Relaxed surfaces of Pb5ThHf4O15 (R3c)

Miller indices refer to the conventional cell with roughly a = 5.9 Å, c = 73.6 Å. A slab's termination, or an adsorbate's site, needn't be the most stable one. Unless it was free, the lattice is the bulk crystal's, which may come from another functional.

A (1 0 -1 10) slab (24 Hf, 90 O, 30 Pb and 6 Th atoms), relaxed in r2SCAN with the first 50 atoms held:
150
Lattice="5.927 0 0 0 29.9578 0 0 0 26.4804" pbc="T T F"
O 1.841 1.448 12.023
O 1.123 16.427 12.023
Hf 2.964 3.254 12.1
O 1.289 4.453 12.097
Hf 0 6.19 12.142
O 1.676 13.187 12.134
Hf 0 18.233 12.1
O 1.674 19.432 12.097
Hf 2.964 21.168 12.142
O 1.288 28.166 12.134
Th 0 0.177 12.157
O 1.661 7.393 12.156
Hf 2.964 9.134 12.177
O 1.282 10.295 12.179
Hf 0 12.043 12.238
Th 2.964 15.156 12.157
O 1.303 22.372 12.156
Hf 0 24.113 12.177
O 1.681 25.274 12.179
Hf 2.964 27.022 12.238
O 4.392 4.696 12.447
O 4.498 19.675 12.447
O 4.491 7.616 12.476
O 4.4 22.595 12.476
O 4.473 1.83 12.573
O 4.379 10.557 12.556
O 4.598 13.529 12.626
O 4.418 16.809 12.573
O 4.511 25.536 12.556
O 4.293 28.508 12.626
Pb 2.964 0.479 14.031
Pb 0 3.528 13.993
Pb 2.964 6.467 14.033
Pb 0 15.458 14.031
Pb 2.964 18.507 13.993
Pb 0 21.446 14.033
Pb 0 9.366 14.1
Pb 2.964 12.322 14.128
Pb 2.964 24.345 14.1
Pb 0 27.301 14.128
O 2.577 2.94 14.169
O 0.386 17.919 14.169
O 0.246 5.972 14.28
O 2.739 8.904 14.328
O 2.718 20.951 14.28
O 0.225 23.883 14.328
O 0.265 11.826 14.379
O 2.698 26.805 14.379
O 2.617 14.803 14.457
O 0.346 29.782 14.457
O 4.296 13.686 7.313
O 4.595 28.665 7.313
O 4.41 7.522 7.771
Th 5.802 12.117 7.815
O 4.481 22.5 7.771
Th 3.088 27.096 7.815
O 4.537 4.529 7.934
O 4.354 19.508 7.934
Hf 5.802 0.123 8.035
O 4.357 1.625 8
O 4.393 10.426 8.017
Hf 3.089 15.102 8.035
O 4.534 16.604 8
O 4.498 25.405 8.017
Hf 3.004 3.263 8.098
O 1.413 4.559 8.089
Hf 5.871 6.222 8.143
O 1.453 7.552 8.056
Hf 5.887 18.242 8.098
O 1.551 19.538 8.089
Hf 3.019 21.201 8.143
O 1.511 22.53 8.056
O 1.416 1.643 8.176
Hf 2.989 8.914 8.19
O 1.508 10.441 8.234
O 1.547 16.622 8.176
Hf 5.902 23.893 8.19
O 1.455 25.42 8.234
O 1.504 13.682 8.27
O 1.46 28.661 8.27
Pb 0.057 3.278 9.542
Pb 2.907 18.257 9.542
Pb 2.844 0.494 9.8
Pb 0.119 15.473 9.8
Pb 0.073 9.43 9.93
O 3.434 14.775 9.899
Pb 2.891 24.409 9.93
O 5.457 29.754 9.899
O 3.084 3.106 10.014
Pb 2.561 12.252 10.047
O 5.807 18.085 10.014
Pb 0.403 27.231 10.047
O 5.721 6.143 10.072
O 3.128 8.788 10.13
O 5.893 11.918 10.097
O 3.17 21.122 10.072
O 5.763 23.767 10.13
O 2.998 26.897 10.097
Pb 2.932 6.271 10.444
Pb 0.032 21.25 10.444
O 4.994 4.202 16.15
O 4.056 7.175 16.116
O 4.792 10.113 16.134
O 3.896 19.181 16.15
O 4.835 22.153 16.116
O 4.099 25.091 16.134
O 4.098 1.008 16.156
O 4.09 13.04 16.167
O 4.792 15.987 16.156
O 4.801 28.019 16.167
Hf 0.016 6.214 16.383
Hf 2.922 9.14 16.386
Hf 0.04 12.107 16.429
Hf 2.948 21.193 16.383
Hf 0.041 24.119 16.386
Hf 2.924 27.086 16.429
Hf 0.045 0.05 16.493
Th 2.945 3.158 16.45
O 1.194 7.869 16.55
Hf 2.919 15.029 16.493
Th 0.019 18.136 16.45
O 1.769 22.848 16.55
O 1.733 10.769 16.579
O 1.23 25.748 16.579
O 1.723 5.042 16.706
O 1.241 13.706 16.703
O 1.24 20.02 16.706
O 1.722 28.685 16.703
O 1.138 1.708 16.766
O 1.826 16.687 16.766
O 5.319 5.889 18.294
Pb 3.133 6.546 18.343
O 3.48 8.829 18.301
Pb 5.721 9.413 18.27
O 5.4 11.713 18.325
Pb 3.173 12.31 18.303
O 3.572 20.868 18.294
Pb 5.758 21.525 18.343
O 5.41 23.808 18.301
Pb 3.169 24.392 18.27
O 3.49 26.692 18.325
Pb 5.717 27.289 18.303
Pb 3.24 0.373 18.412
Pb 5.813 3.599 18.415
O 3.537 14.623 18.381
Pb 5.651 15.352 18.412
Pb 3.077 18.578 18.415
O 5.354 29.602 18.381
O 3.75 2.705 18.496
O 5.141 17.684 18.496

A (11-20) slab (32 Hf, 120 O, 40 Pb and 8 Th atoms), relaxed in r2SCAN with the first 80 atoms held:
200
Lattice="10.2659 0 0 3.422 24.5911 0 0 0 28.1926" pbc="T T F"
O 7.036 1.335 12.228
O 10.29 10.908 12.268
O 3.499 20.804 12.349
O 3.499 6.139 12.39
O 6.924 16.055 12.369
Th 5.133 0.215 12.615
Pb 1.711 1.918 12.615
Hf 8.555 2.774 12.615
Pb 5.133 4.307 12.615
Hf 1.711 5.159 12.615
Pb 8.555 6.649 12.615
Hf 5.133 7.556 12.615
Pb 1.711 9.058 12.615
Hf 8.555 9.909 12.615
Pb 5.133 11.689 12.615
Th 11.977 12.511 12.615
Pb 8.555 14.213 12.615
Hf 5.133 15.07 12.615
Pb 11.977 16.603 12.615
Hf 8.555 17.455 12.615
Pb 5.133 18.944 12.615
Hf 11.977 19.852 12.615
Pb 8.555 21.354 12.615
Hf 5.133 22.205 12.615
Pb 11.977 23.984 12.615
O 10.343 18.435 12.839
O 10.346 3.76 12.86
O 6.921 8.508 12.88
O 3.614 13.63 13.001
O 6.868 23.203 12.961
O 6.227 13.63 13.737
O 2.739 3.76 13.904
O 9.602 8.508 13.897
O 2.723 18.435 13.917
O 3.966 23.203 13.944
O 9.698 23.203 13.902
O 7.447 3.76 14.043
O 4.009 8.508 14.03
O 8.98 1.335 14.124
O 5.755 6.139 14.142
O 10.691 13.63 14.069
O 9.158 16.055 14.15
O 7.466 18.435 14.051
O 2.255 10.908 14.249
O 5.72 20.804 14.162
O 1.012 6.139 14.275
O 7.987 10.908 14.29
O 4.45 16.055 14.289
O 11.313 20.804 14.296
O 4.516 1.335 14.456
O 1.903 1.335 15.192
O 5.157 10.908 15.232
O 12.057 16.055 15.332
O 8.632 20.804 15.313
O 8.632 6.139 15.353
Th 10.266 0.215 15.578
Pb 6.844 1.918 15.578
Hf 3.422 2.774 15.578
Pb 10.266 4.307 15.578
Hf 6.844 5.159 15.578
Pb 3.422 6.649 15.578
Hf 10.266 7.556 15.578
Pb 6.844 9.058 15.578
Hf 3.422 9.909 15.578
Pb 10.266 11.689 15.578
Th 6.844 12.511 15.578
Pb 3.422 14.213 15.578
Hf 10.266 15.07 15.578
Pb 6.844 16.603 15.578
Hf 3.422 17.455 15.578
Pb 10.266 18.944 15.578
Hf 6.844 19.852 15.578
Pb 3.422 21.354 15.578
Hf 10.266 22.205 15.578
Pb 6.844 23.984 15.578
O 5.213 3.76 15.824
O 1.788 8.508 15.843
O 5.21 18.435 15.803
O 12.001 23.203 15.924
O 8.747 13.63 15.965
Pb 6.554 22.353 7.376
Pb 6.953 15.698 7.531
Pb 7.799 8.713 7.56
O 9.718 7.998 7.993
O 4.763 23.261 8.002
O 6.197 13.715 8.092
O 5.919 20.497 8.232
O 8.973 15.687 8.457
O 2.784 18.697 8.466
O 9.115 1.704 8.606
O 6.039 6.53 8.572
O 8.261 10.624 8.562
O 4.828 16.122 8.688
O 1.831 1.815 9.081
O 4.824 10.909 9.073
Pb 4.128 14.031 9.114
Pb 3.799 20.563 9.248
O 8.603 21.092 9.231
Pb 4.018 6.316 9.34
Pb 11.001 18.311 9.305
O 11.599 23.588 9.448
Th 3.702 24.571 9.4
O 4.939 4.094 9.519
Th 6.849 12.107 9.519
O 11.888 16.239 9.478
Pb 7.219 1.344 9.606
O 1.827 8.677 9.606
Pb 10.21 11.417 9.632
Pb 10.119 3.422 9.665
O 8.742 6.057 9.747
Hf 3.688 17.318 9.737
Hf 3.403 2.765 9.848
Hf 6.969 5.298 9.814
Hf 10.296 7.554 9.815
O 8.917 13.233 9.831
Hf 10.216 15.011 9.8
Hf 3.512 9.742 9.922
Hf 7.025 19.901 9.885
Hf 10.223 22.159 9.877
O 5.091 18.806 10.114
O 11.411 13.521 10.682
O 7.818 3.553 10.764
O 4.531 8.347 10.833
O 4.101 1.459 11.02
O 5.478 13.57 10.978
O 7.967 18.59 11.027
O 2.359 3.758 11.119
O 9.267 8.589 11.102
O 12.464 18.423 11.124
O 9.207 23.231 11.062
O 11.1 6.263 11.201
O 11.003 21.001 11.193
O 4.36 23.409 11.157
O 9.753 1.517 11.297
O 6.32 20.984 11.326
O 6.195 6.071 11.431
O 2.9 10.824 11.4
O 9.597 15.975 11.403
O 3.966 16.246 11.445
O 7.36 11.117 11.521
O 2.255 3.951 16.747
O 9.071 23.412 16.671
O 7.886 3.679 16.789
O 7.906 18.367 16.762
O 4.611 23.12 16.792
O 4.609 8.688 16.866
O 11.464 13.812 16.896
O 9.292 8.705 17
O 2.649 11.114 17.036
O 12.811 18.559 16.991
O 10.753 6.127 17.069
O 7.496 10.935 17.131
O 4.07 16.054 17.074
O 10.978 20.885 17.091
O 3.767 1.275 17.214
O 6.256 6.295 17.166
O 5.812 13.755 17.172
O 9.529 15.848 17.429
O 6.242 20.642 17.36
O 9.7 1.225 17.51
O 3.38 6.511 18.079
Hf 5.314 7.605 18.308
Hf 8.512 9.864 18.316
Hf 5.114 15.061 18.344
Hf 5.223 22.038 18.271
O 7.206 0.938 18.362
Hf 8.505 2.716 18.392
Hf 8.68 17.593 18.379
O 10.453 18.353 18.446
Hf 12.007 19.85 18.377
Hf 1.977 5.022 18.455
Pb 11.83 15.717 18.528
Pb 8.93 13.64 18.587
O 3.538 20.972 18.587
Pb 11.921 23.712 18.561
O 10.177 3.943 18.715
O 9.888 11.292 18.745
O 6.65 16.389 18.674
Th 8.56 24.402 18.673
Th 1.991 12.276 18.792
Pb 9.29 6.015 18.887
Pb 2.088 8.267 18.945
Pb 5.729 18.612 18.853
O 6.892 8.797 18.961
Pb 2.417 1.735 19.078
O 3.542 14.11 19.112
O 6.535 23.204 19.119
O 3.117 3.827 19.505
O 10.826 13.999 19.586
O 7.75 18.826 19.621
O 9.972 22.919 19.631
O 7.262 3.391 19.735
O 1.073 6.402 19.726
O 4.208 8.202 19.961
O 4.486 1.419 20.101
O 3.052 10.966 20.191
O 11.429 20.293 20.2
Pb 9.51 21.008 20.633
Pb 5.242 3.403 20.662
Pb 4.843 10.057 20.817

A (1 0 -1 10) slab (24 Hf, 90 O, 30 Pb and 6 Th atoms), relaxed in r2SCAN with the first 58 atoms held:
150
Lattice="5.927 0 0 0 29.9578 0 0 0 28.2603" pbc="T T F"
O 0.246 12.477 11.846
O 2.718 27.456 11.846
O 0.225 0.43 11.894
O 2.698 3.352 11.946
O 2.739 15.409 11.894
O 0.265 18.331 11.946
O 0.346 6.329 12.023
O 2.617 21.308 12.023
O 4.805 10.884 13.803
O 4.086 25.863 13.803
Hf 0 0.647 13.922
O 4.266 1.851 13.936
O 4.251 7.644 13.914
Th 2.964 9.613 13.936
Hf 0 12.691 13.88
O 4.253 13.89 13.877
Hf 2.964 15.626 13.922
O 4.624 16.83 13.936
O 4.639 22.623 13.914
Th 0 24.592 13.936
Hf 2.964 27.67 13.88
O 4.638 28.869 13.877
Hf 2.964 3.592 13.957
O 4.645 4.753 13.959
Hf 0 6.501 14.018
Hf 0 18.571 13.957
O 4.246 19.732 13.959
Hf 2.964 21.48 14.018
O 1.429 14.133 14.227
O 1.535 29.112 14.227
O 1.436 2.073 14.256
O 1.548 5.015 14.336
O 1.527 17.052 14.256
O 1.416 19.994 14.336
O 1.329 7.987 14.406
O 1.509 11.267 14.353
O 1.634 22.966 14.406
O 1.455 26.246 14.353
Pb 2.964 0.925 15.813
Pb 0 9.916 15.81
Pb 2.964 12.965 15.773
Pb 0 15.904 15.813
Pb 2.964 24.895 15.81
Pb 0 27.944 15.773
Pb 0 3.824 15.88
Pb 2.964 6.779 15.908
O 5.541 12.377 15.949
Pb 2.964 18.803 15.88
Pb 0 21.758 15.908
O 3.35 27.356 15.949
O 5.681 0.429 16.06
O 3.188 3.362 16.108
O 3.209 15.408 16.06
O 5.702 18.341 16.108
O 5.662 6.284 16.159
O 3.31 9.261 16.237
O 3.229 21.262 16.159
O 5.581 24.24 16.237
O 4.669 19.636 8.396
O 1.698 8.092 9.242
Th 3.3 21.115 9.407
O 1.654 4.861 9.541
O 1.605 26.012 9.507
Th 0.196 6.525 9.711
O 1.585 13.988 9.727
O 1.322 16.961 9.743
O 1.637 23.085 9.68
O 4.616 23.067 9.724
Hf 0.191 24.535 9.745
O 1.623 1.874 9.776
Hf 2.873 9.63 9.829
O 1.396 11.018 9.751
Hf 5.758 18.685 9.784
O 1.455 19.937 9.81
O 1.436 28.922 9.765
Hf 0.071 12.707 9.933
O 4.509 26.049 9.884
Hf 2.925 27.494 9.933
Hf 0.106 0.565 9.982
O 4.471 1.931 9.992
Hf 2.979 3.444 10.033
O 4.45 11.048 9.965
O 4.431 14.023 9.974
Hf 2.827 15.723 9.962
O 4.455 28.986 10.02
O 4.477 8.095 10.115
O 4.376 17.039 10.068
O 4.515 4.865 10.197
O 4.609 20.027 10.862
Pb 3.125 24.306 11.152
Pb 5.83 9.914 11.516
Pb 5.85 27.565 11.476
Pb 3.072 0.575 11.56
Pb 3.067 12.93 11.566
Pb 0.332 21.663 11.639
O 0.328 24.58 11.64
O 2.576 9.247 11.696
Pb 5.858 16.023 11.694
Pb 3.251 6.807 11.775
Pb 5.868 3.809 11.978
Pb 2.938 18.844 12.062
O 1.114 16.684 17.907
O 1.13 22.495 17.944
O 1.707 25.602 17.92
O 1.792 1.691 17.955
O 1.14 4.604 17.956
O 1.824 7.532 17.974
O 1.131 10.485 17.98
O 2.017 13.688 18.018
Hf 5.907 0.779 18.119
Hf 2.983 3.668 18.141
Hf 2.946 15.637 18.147
Hf 5.888 6.615 18.191
Th 5.879 12.627 18.211
Hf 5.867 18.515 18.172
O 1.773 19.667 18.156
Hf 2.996 21.467 18.161
Th 3.03 27.4 18.153
O 1.191 28.732 18.209
O 4.593 2.239 18.31
Hf 2.997 9.527 18.259
Hf 0.024 24.469 18.27
O 4.229 5.211 18.38
O 4.074 17.373 18.427
O 4.651 20.175 18.398
O 4.668 8.18 18.493
O 4.7 14.551 18.527
O 4.084 11.182 18.568
O 4.178 23.141 18.565
O 4.76 26.073 18.646
O 4.437 29.168 18.637
Pb 2.773 18.674 20.024
Pb 0.188 21.664 20.001
O 0.428 0.58 20.143
Pb 2.682 1.121 20.108
O 2.456 3.319 20.102
Pb 0.19 3.972 20.066
O 0.509 6.215 20.117
Pb 2.743 6.845 20.099
O 2.348 15.418 20.106
O 0.501 18.175 20.105
O 0.686 23.964 20.137
Pb 0.009 28.345 20.089
O 2.397 9.119 20.17
Pb 0.272 9.858 20.188
Pb 2.809 13.061 20.211
Pb 0.155 15.927 20.231
O 2.531 21.579 20.209
O 0.738 12.195 20.283
Pb 2.905 23.781 20.463

A (10-14) slab (24 Hf, 90 O, 30 Pb and 6 Th atoms), relaxed in r2SCAN with the first 60 atoms held:
150
Lattice="5.927 0 0 0 25.5257 0 0 0 30.0126" pbc="T T F"
O 4.246 8.375 12.312
O 1.681 21.138 12.312
Pb 0 4.15 12.799
O 1.416 8.498 12.755
Pb 0 16.913 12.799
O 4.511 21.261 12.755
O 3.209 3.6 12.868
Hf 2.964 10.005 12.945
O 2.718 16.363 12.868
Hf 2.964 22.768 12.945
O 4.639 11.119 13.224
O 1.288 23.882 13.224
Pb 2.964 6.864 13.819
O 1.634 11.28 13.802
Pb 2.964 19.627 13.819
O 4.293 24.043 13.802
Th 0 0.207 13.896
O 5.702 6.353 13.882
Th 0 12.97 13.896
O 0.225 19.116 13.882
O 1.841 1.451 14.19
O 4.086 14.214 14.19
O 4.473 1.631 14.835
Pb 0 9.644 14.822
O 1.455 14.393 14.835
Pb 0 22.407 14.822
Hf 2.964 3.131 14.858
O 3.229 9.093 14.895
Hf 2.964 15.894 14.858
O 2.698 21.856 14.895
O 1.289 4.264 15.252
O 4.638 17.027 15.252
O 4.392 4.378 15.662
O 1.535 17.141 15.662
Pb 2.964 12.637 15.765
Pb 2.964 25.4 15.765
Hf 0 5.888 15.867
Hf 0 18.651 15.867
O 5.581 11.878 15.951
O 0.346 24.641 15.951
O 1.661 7.02 16.278
O 4.266 19.783 16.278
O 2.577 2.152 16.708
Pb 0 2.765 16.736
O 4.491 7.124 16.653
O 3.35 14.915 16.708
Pb 0 15.528 16.736
O 1.436 19.887 16.653
Hf 2.964 8.656 16.873
Hf 2.964 21.419 16.873
O 1.282 9.751 17.258
O 4.645 22.514 17.258
Pb 2.964 5.526 17.744
O 4.379 9.874 17.7
Pb 2.964 18.289 17.744
O 1.548 22.637 17.7
O 0.246 4.977 17.813
O 5.681 17.74 17.813
Hf 0 11.382 17.89
Hf 0 24.144 17.89
O 0.107 6.972 7.33
O 5.821 19.734 7.33
O 1.422 9.969 7.984
O 4.505 22.732 7.984
Pb 2.806 2.935 8.052
Pb 3.121 15.698 8.052
O 0.613 2.715 8.17
O 5.314 15.478 8.17
Hf 0.035 8.636 8.268
Hf 5.892 21.399 8.268
O 4.25 9.587 8.542
O 1.677 22.35 8.542
Pb 0.169 5.25 8.769
Th 2.865 11.45 8.784
Pb 5.758 18.013 8.769
Th 3.062 24.213 8.784
O 2.483 4.904 9.011
O 3.444 17.667 9.011
O 4.664 0.122 9.25
O 1.263 12.885 9.25
O 1.506 0.138 9.521
O 4.421 12.901 9.521
Hf 5.91 1.726 9.783
Hf 0.017 14.489 9.783
O 0.33 7.92 10.072
O 5.597 20.683 10.072
O 4.221 2.895 10.172
Pb 3.024 8.169 10.188
O 1.706 15.658 10.172
Pb 2.903 20.931 10.188
O 1.437 2.886 10.844
Pb 5.808 11.392 10.774
O 4.49 15.649 10.844
Pb 0.119 24.155 10.774
O 2.727 10.419 10.872
O 3.2 23.182 10.872
Hf 2.973 4.485 10.972
Hf 2.954 17.248 10.972
O 4.562 5.705 11.319
O 1.365 18.467 11.319
O 5.86 0.698 11.671
O 1.496 5.748 11.664
O 0.067 13.461 11.671
O 4.431 18.511 11.664
Pb 2.795 1.367 11.892
Pb 3.132 14.13 11.892
Hf 0.013 7.243 12.007
Hf 5.914 20.006 12.007
O 1.596 12.663 17.851
O 4.331 25.426 17.851
Pb 5.873 8.173 18.598
Pb 0.054 20.936 18.598
O 2.706 7.72 18.745
O 3.221 20.483 18.745
Th 3.025 1.539 18.885
O 4.595 12.596 18.903
Th 2.902 14.302 18.885
O 1.332 25.359 18.903
O 5.003 2.726 19.041
O 0.924 15.489 19.041
O 0.37 10.306 19.683
O 5.557 23.068 19.683
O 1.817 3.257 19.918
Hf 0.048 4.493 19.92
O 4.11 16.02 19.918
Hf 5.879 17.256 19.92
O 4.153 5.606 20.252
O 1.774 18.369 20.252
O 1.385 5.894 20.595
Hf 2.872 7.314 20.65
O 4.542 18.657 20.595
Hf 3.055 20.077 20.65
Pb 3.388 11.367 20.675
Pb 2.539 24.13 20.675
O 3.577 0.717 20.918
O 2.35 13.479 20.918
O 4.612 8.353 21.014
O 1.315 21.116 21.014
Pb 5.75 1.318 21.113
Pb 0.177 14.081 21.113
Hf 0.083 9.627 21.472
Hf 5.844 22.39 21.472
O 5.311 3.493 21.572
O 0.616 16.256 21.572
Pb 3.076 4.085 21.677
O 1.812 8.636 21.712
Pb 2.851 16.848 21.677
O 4.115 21.399 21.712
O 5.128 11.221 22.14
O 0.799 23.984 22.14

A (10-17) slab (24 Hf, 90 O, 30 Pb and 6 Th atoms), relaxed in r2SCAN with the first 58 atoms held:
150
Lattice="5.927 0 0 -2.9635 27.3527 0 0 0 29.2357" pbc="T T F"
Pb 0 19.987 12.029
O 1.674 5.743 12.113
O 4.418 3.078 12.179
O 3.209 19.46 12.196
Hf 2.964 7.452 12.425
O 4.498 5.929 12.496
Pb 2.964 22.841 12.542
O 1.303 8.639 12.624
O -0.225 22.35 12.695
Hf 0 10.356 12.913
O 4.4 8.809 12.974
Pb 0 25.757 13.025
O 1.681 11.502 13.094
O -2.698 25.229 13.197
Pb 0 1.518 13.411
Hf 2.964 13.22 13.421
O 4.511 11.703 13.507
O 1.288 14.367 13.495
O 2.617 0.806 13.732
Pb 2.964 4.537 13.844
Th 0 16.308 13.82
O 0.386 3.929 13.927
O 1.841 17.585 13.885
O 4.293 14.629 14.034
Hf 2.964 19.358 14.238
Pb 0 7.435 14.336
O 1.289 20.543 14.421
O 2.718 6.907 14.504
O -1.455 17.878 14.487
Hf 0 22.252 14.732
Pb 2.964 10.289 14.849
O -1.535 20.729 14.803
O 1.661 23.439 14.932
O 0.225 9.797 15.003
Hf 2.964 25.156 15.221
Pb 0 13.204 15.332
O -1.436 23.609 15.282
O 1.282 26.302 15.401
O 2.698 12.676 15.504
Hf 2.964 0.668 15.729
Pb 2.964 16.319 15.719
O 4.639 1.814 15.802
O -1.548 26.504 15.814
O 0.346 15.606 16.039
Th 0 3.756 16.128
O 4.086 5.032 16.192
O 2.577 18.729 16.235
Pb 0 19.337 16.152
O 1.634 2.076 16.341
Hf 2.964 6.806 16.546
Pb 2.964 22.235 16.643
O 4.638 7.991 16.728
O 1.455 5.325 16.794
O 0.246 21.707 16.811
Hf 0 9.699 17.039
O 1.535 8.177 17.111
O 4.266 10.886 17.239
Pb 0 25.089 17.157
O -0.128 3.628 7.633
O 4.194 6.621 7.667
Hf -0.206 5.483 8.15
Pb 0.348 20.857 8.195
O 2.544 20.75 8.294
O 1.498 6.465 8.419
Hf 3.008 8.064 8.492
O 1.447 9.362 8.639
O 4.503 9.378 8.634
Pb 2.83 23.52 8.605
O 0.593 23.054 8.729
O -1.251 15.624 8.799
Pb 0.052 1.89 8.935
O 4.491 12.279 8.912
Pb 0.263 26.545 8.892
Hf 0.015 10.893 8.95
O 1.521 12.259 9.131
Th 3.139 14.104 9.056
O 2.344 25.839 9.187
O 3.773 1.361 9.364
O 1.47 15.429 9.69
Hf -0.073 16.995 9.736
O -1.52 18.393 9.835
Pb 2.777 5.049 10.034
O -0.549 5.179 10.036
O 1.467 18.41 10.025
Hf 3.02 19.968 10.046
O -1.221 21.217 10.226
O 3.183 7.49 10.373
Pb 0.04 8.012 10.441
O -1.757 24.035 10.631
Pb 2.927 11.099 10.697
Hf 0.005 22.914 10.712
O 1.517 21.335 10.759
O -0.085 10.48 10.854
O -1.207 26.898 10.938
O 1.139 2.993 11.054
Hf 2.961 25.786 11.157
O 3.035 13.405 11.27
Pb 0.407 13.928 11.253
O 1.396 24.304 11.254
Th 2.934 1.494 11.509
O -0.372 16.296 11.52
Pb 2.9 17.202 11.663
O 1.675 27.245 11.739
Hf -0.044 4.521 12.003
O 2.631 24.621 17.229
O -1.172 13.712 17.414
O 1.4 11.099 17.632
Hf 3.006 12.661 17.592
O 3.217 0.152 17.734
O 4.078 16.564 17.925
O 1.693 14.172 18.049
Pb 0.149 0.61 18.091
Hf 0.03 15.527 18.083
O -0.221 3.269 18.33
Pb 2.901 3.768 18.368
Pb 0.061 6.688 18.417
O -0.935 19.701 18.421
Th 2.889 18.638 18.519
O 3.331 6.178 18.641
O 1.104 17.156 18.618
O -1.718 22.884 18.623
Hf -0.075 21.628 18.876
O -0.298 9 19.013
O 1.76 20.541 19.217
Hf 2.905 24.492 19.339
O 3.398 12.239 19.549
O 1.091 23.262 19.463
O -1.298 25.771 19.547
Pb 2.634 10.12 19.56
Pb -0.203 12.577 19.581
Hf 3.118 0.156 19.665
O 1.532 25.968 19.819
O 1.481 1.4 19.872
O -0.572 14.869 19.904
Pb 3.208 15.525 19.98
O 4.537 1.487 20.066
Hf 0.03 3.06 20.235
O 1.668 4.282 20.324
O 3.678 17.898 20.47
Pb -0.199 18.748 20.537
O -0.822 21.083 20.725
O 1.269 7.337 20.814
O 4.678 4.404 20.901
Th 3.117 6.065 20.889
Hf -0.017 8.785 20.925
O -2.472 23.693 21.097
Pb -0.191 24.336 21.061
O 0.892 10.476 21.157
Pb 2.964 21.51 21.172
O 4.24 7.885 21.532
